Relaxed structures: R-3m Sr3V2O8(01-12) on Fm-3m PrN(100)

2 cells of Sr3V2O8(01-12) on 6 of PrN(100), with [01-1-1] along [011]; the film is strained by −1.1% and −1.2% in the plane and +1.1% along its normal. The learned potential PET-MAD placed the film on the substrate, for up to three pairs of terminations. DFT then relaxed up to 6 Å on each side of the interface, with the rest of the substrate held and the rest of the film rigid, and the same atoms of each slab alone.

The interface (54 N, 80 O, 54 Pr, 30 Sr and 20 V atoms), relaxed in r2SCAN+rVV10:
238
Lattice="7.3572 0 0 0 11.0358 0 0 0 60.48" pbc="T T F"
Pr 0.002 0.002 7.709
Pr 3.68 0.002 7.709
Pr 0.002 3.68 7.709
Pr 3.68 3.68 7.709
Pr 0.002 7.359 7.709
Pr 3.68 7.359 7.709
N 1.835 1.831 7.818
N 5.514 1.831 7.818
N 1.835 5.51 7.818
N 5.514 5.51 7.818
N 1.835 9.188 7.818
N 5.514 9.188 7.818
N 3.676 0.002 10.184
N 7.355 0.002 10.184
N 3.676 3.681 10.184
N 7.355 3.681 10.184
N 3.676 7.36 10.184
N 7.355 7.36 10.184
Pr 1.841 1.839 10.275
Pr 5.519 1.839 10.275
Pr 1.841 5.518 10.275
Pr 5.519 5.518 10.275
Pr 1.841 9.196 10.275
Pr 5.519 9.196 10.275
Pr 0 0 12.908
Pr 3.679 0 12.908
N 1.839 1.839 12.908
N 5.518 1.839 12.908
Pr 0 3.679 12.908
Pr 3.679 3.679 12.908
N 1.839 5.518 12.908
N 5.518 5.518 12.908
Pr 0 7.357 12.908
Pr 3.679 7.357 12.908
N 1.839 9.197 12.908
N 5.518 9.197 12.908
N 0 0 15.509
N 3.679 0 15.509
Pr 1.839 1.839 15.509
Pr 5.518 1.839 15.509
N 0 3.679 15.509
N 3.679 3.679 15.509
Pr 1.839 5.518 15.509
Pr 5.518 5.518 15.509
N 0 7.357 15.509
N 3.679 7.357 15.509
Pr 1.839 9.197 15.509
Pr 5.518 9.197 15.509
Pr 0 0 18.11
Pr 3.679 0 18.11
N 1.839 1.839 18.11
N 5.518 1.839 18.11
Pr 0 3.679 18.11
Pr 3.679 3.679 18.11
N 1.839 5.518 18.11
N 5.518 5.518 18.11
Pr 0 7.357 18.11
Pr 3.679 7.357 18.11
N 1.839 9.197 18.11
N 5.518 9.197 18.11
N 0 0 20.711
N 3.679 0 20.711
Pr 1.839 1.839 20.711
Pr 5.518 1.839 20.711
N 0 3.679 20.711
N 3.679 3.679 20.711
Pr 1.839 5.518 20.711
Pr 5.518 5.518 20.711
N 0 7.357 20.711
N 3.679 7.357 20.711
Pr 1.839 9.197 20.711
Pr 5.518 9.197 20.711
Pr 0 0 23.312
Pr 3.679 0 23.312
N 1.839 1.839 23.312
N 5.518 1.839 23.312
Pr 0 3.679 23.312
Pr 3.679 3.679 23.312
N 1.839 5.518 23.312
N 5.518 5.518 23.312
Pr 0 7.357 23.312
Pr 3.679 7.357 23.312
N 1.839 9.197 23.312
N 5.518 9.197 23.312
N 0.009 0.004 25.909
Pr 1.854 1.814 25.897
Pr 5.481 1.817 25.859
N 7.354 3.69 25.949
Pr 5.489 5.544 25.925
N 0.044 7.358 25.948
Pr 5.481 9.2 25.946
N 3.678 11.022 25.937
N 3.67 3.716 25.967
Pr 1.844 5.548 25.954
N 3.657 7.366 26.034
Pr 1.863 9.199 25.985
N 5.538 1.87 28.242
N 1.934 1.882 28.295
Pr 7.29 3.601 28.331
Pr 7.296 0.069 28.389
Pr 3.672 3.656 28.438
N 5.581 5.519 28.361
N 5.578 9.215 28.378
Pr 7.316 7.342 28.471
Pr 3.721 0.106 28.63
N 1.848 5.464 28.62
Pr 3.748 7.372 28.7
N 1.902 9.268 28.651
O 0.059 0.767 30.743
O 0.115 7.307 30.942
O 4.678 0.722 31.141
Sr 0.853 4.92 31.212
Sr 1.098 9.63 31.166
O 4.691 7.262 31.376
V 6.151 1.46 31.632
O 6.17 3.217 31.62
V 6.199 7.341 32.099
O 2.079 3.263 32.642
O 2.078 0.359 32.875
O 2.312 5.87 32.918
Sr 4.413 4.449 32.994
O 2.391 8.759 32.958
O 6.46 8.793 33
O 6.483 5.941 33.09
Sr 4.368 10.308 33.131
O 6.376 0.872 33.242
V 2.291 1.875 33.618
V 2.482 7.304 33.834
O 3.871 1.946 34.272
Sr 0.682 10.173 34.607
Sr 0.715 4.61 34.732
O 3.914 7.248 34.725
O 1.163 1.974 34.914
O 1.19 7.319 34.957
O 5.561 4.417 35.241
O 5.596 10.084 35.31
Sr 6.019 1.789 35.57
Sr 6.122 7.366 35.564
O 2.848 10.173 35.745
O 2.816 4.572 35.834
V 4.363 4.567 36.492
V 4.363 10.085 36.492
O 0.209 0.408 37.147
O 0.209 5.926 37.147
O 0.186 3.164 37.17
O 0.186 8.682 37.17
Sr 2.373 1.79 37.312
Sr 2.373 7.308 37.312
O 4.569 0.44 37.467
O 4.52 3.197 37.495
O 4.569 5.958 37.467
O 4.52 8.715 37.495
V 0.376 4.556 38.147
V 0.376 10.074 38.147
O 1.896 4.614 38.885
O 1.896 10.132 38.885
Sr 5.989 1.814 39.094
Sr 5.989 7.332 39.094
O 6.53 4.526 39.366
O 6.53 10.044 39.366
O 3.496 1.824 39.673
O 3.496 7.342 39.673
Sr 4.039 4.554 39.953
Sr 4.039 10.072 39.953
O 0.768 1.775 40.175
O 0.768 7.293 40.175
V 2.297 1.808 40.898
V 2.297 7.326 40.898
O 5.478 0.405 41.576
O 5.501 3.167 41.552
O 5.478 5.923 41.576
O 5.501 8.685 41.552
Sr 0.307 4.549 41.717
Sr 0.307 10.067 41.717
O 2.454 0.438 41.901
O 2.503 3.199 41.873
O 2.454 5.956 41.901
O 2.503 8.717 41.873
V 5.668 1.797 42.553
V 5.668 7.315 42.553
O 7.188 1.855 43.291
O 7.188 7.373 43.291
Sr 3.923 4.573 43.5
Sr 3.923 10.091 43.5
O 4.464 1.767 43.772
O 4.464 7.285 43.772
O 1.43 4.583 44.079
O 1.43 10.101 44.079
Sr 1.974 1.795 44.358
Sr 1.974 7.313 44.358
O 6.06 4.534 44.581
O 6.06 10.052 44.581
V 0.231 4.567 45.304
V 0.231 10.085 45.304
O 3.435 0.408 45.958
O 3.412 3.164 45.982
O 3.435 5.926 45.958
O 3.412 8.682 45.982
Sr 5.598 1.79 46.123
Sr 5.598 7.308 46.123
O 0.437 0.44 46.278
O 0.388 3.197 46.307
O 0.437 5.958 46.278
O 0.388 8.715 46.307
V 3.602 4.556 46.958
V 3.602 10.074 46.958
O 5.127 4.521 47.674
O 5.127 10.039 47.674
Sr 1.887 1.799 47.907
Sr 1.887 7.317 47.907
O 2.385 4.629 48.168
O 2.385 10.147 48.168
O 6.759 1.611 48.502
O 6.759 7.129 48.502
Sr 7.27 4.518 48.744
Sr 7.27 10.036 48.744
O 4.055 1.853 48.993
O 4.055 7.371 48.993
V 5.577 1.721 49.742
V 5.577 7.239 49.742
O 1.351 2.996 50.215
O 1.351 8.514 50.215
Sr 3.593 4.3 50.366
Sr 3.593 9.818 50.366
O 5.864 3.179 50.572
O 5.864 8.697 50.572
O 5.716 0.291 50.672
O 5.716 5.809 50.672
O 1.629 0.229 50.985
O 1.629 5.747 50.985
V 1.723 1.902 51.522
V 1.723 7.42 51.522
O 3.24 2.414 51.997
O 3.24 7.932 51.997
Sr 7.242 4.485 52.128
Sr 7.242 10.003 52.128
O 0.582 2.19 52.738
O 0.582 7.707 52.738

The strained slab of R-3m Sr3V2O8(01-12) alone (80 O, 30 Sr and 20 V atoms), relaxed in r2SCAN+rVV10:
130
Lattice="7.3572 0 0 0 11.0358 0 0 0 35.84" pbc="T T F"
O 0.075 1.407 6.911
O 0.084 6.96 6.921
Sr 0.801 4.68 7.511
Sr 0.802 10.177 7.508
O 4.778 1.24 7.671
O 4.782 6.77 7.676
V 6.307 1.728 8.134
V 6.309 7.255 8.146
O 6.421 3.409 8.652
O 6.425 8.927 8.687
O 2.321 3.339 8.96
O 2.327 8.856 8.966
O 2.168 0.445 9.086
O 2.176 5.963 9.088
Sr 4.444 4.838 9.291
Sr 4.44 10.362 9.298
O 6.68 6.156 9.446
O 6.673 0.648 9.45
V 2.453 1.914 9.901
V 2.458 7.431 9.906
O 3.972 1.793 10.663
O 3.975 7.309 10.671
Sr 0.77 4.631 10.904
Sr 0.768 10.15 10.9
O 1.269 2.033 11.139
O 1.271 7.547 11.14
O 5.651 4.508 11.478
O 5.653 10.029 11.481
Sr 6.148 1.839 11.741
Sr 6.151 7.359 11.741
O 2.91 4.653 11.977
O 2.912 10.172 11.974
V 4.436 4.598 12.691
V 4.436 10.117 12.691
O 0.283 0.44 13.345
O 0.283 5.958 13.345
O 0.26 3.196 13.368
O 0.26 8.713 13.368
Sr 2.446 1.822 13.51
Sr 2.446 7.339 13.51
O 4.642 0.472 13.665
O 4.593 3.229 13.693
O 4.642 5.99 13.665
O 4.593 8.747 13.693
V 0.45 4.588 14.345
V 0.45 10.105 14.345
O 1.97 4.646 15.084
O 1.97 10.163 15.084
Sr 6.062 1.846 15.292
Sr 6.062 7.364 15.292
O 6.603 4.558 15.565
O 6.603 10.076 15.565
O 3.569 1.856 15.871
O 3.569 7.373 15.871
Sr 4.113 4.586 16.151
Sr 4.113 10.104 16.151
O 0.842 1.806 16.373
O 0.842 7.324 16.373
V 2.37 1.84 17.096
V 2.37 7.358 17.096
O 5.551 0.437 17.774
O 5.574 3.199 17.751
O 5.551 5.955 17.774
O 5.574 8.717 17.751
Sr 0.38 4.58 17.916
Sr 0.38 10.098 17.916
O 2.528 0.47 18.099
O 2.577 3.231 18.071
O 2.528 5.988 18.099
O 2.577 8.749 18.071
V 5.741 1.829 18.751
V 5.741 7.346 18.751
O 7.261 1.887 19.49
O 7.261 7.404 19.49
Sr 3.997 4.605 19.698
Sr 3.997 10.123 19.698
O 4.538 1.799 19.97
O 4.538 7.317 19.97
O 1.503 4.614 20.277
O 1.503 10.132 20.277
Sr 2.047 1.827 20.557
Sr 2.047 7.345 20.557
O 6.133 4.565 20.779
O 6.133 10.083 20.779
V 0.304 4.598 21.502
V 0.304 10.117 21.502
O 3.509 0.44 22.157
O 3.485 3.196 22.18
O 3.509 5.958 22.157
O 3.485 8.713 22.18
Sr 5.672 1.822 22.322
Sr 5.672 7.339 22.322
O 0.511 0.472 22.477
O 0.462 3.229 22.505
O 0.511 5.99 22.477
O 0.462 8.747 22.505
V 3.675 4.588 23.157
V 3.675 10.105 23.157
O 5.2 4.553 23.872
O 5.2 10.071 23.872
Sr 1.96 1.831 24.105
Sr 1.96 7.348 24.105
O 2.459 4.661 24.366
O 2.459 10.179 24.366
O 6.832 1.643 24.7
O 6.832 7.161 24.7
Sr 7.343 4.549 24.942
Sr 7.343 10.067 24.942
O 4.128 1.884 25.191
O 4.128 7.402 25.191
V 5.65 1.753 25.941
V 5.65 7.271 25.941
O 1.424 3.028 26.413
O 1.424 8.546 26.413
Sr 3.667 4.331 26.564
Sr 3.667 9.849 26.564
O 5.937 3.211 26.77
O 5.937 8.728 26.77
O 5.789 0.323 26.87
O 5.789 5.841 26.87
O 1.702 0.261 27.183
O 1.702 5.779 27.183
V 1.796 1.934 27.72
V 1.796 7.452 27.72
O 3.313 2.446 28.195
O 3.313 7.964 28.195
Sr 7.315 4.517 28.326
Sr 7.315 10.035 28.326
O 0.656 2.221 28.936
O 0.656 7.739 28.936
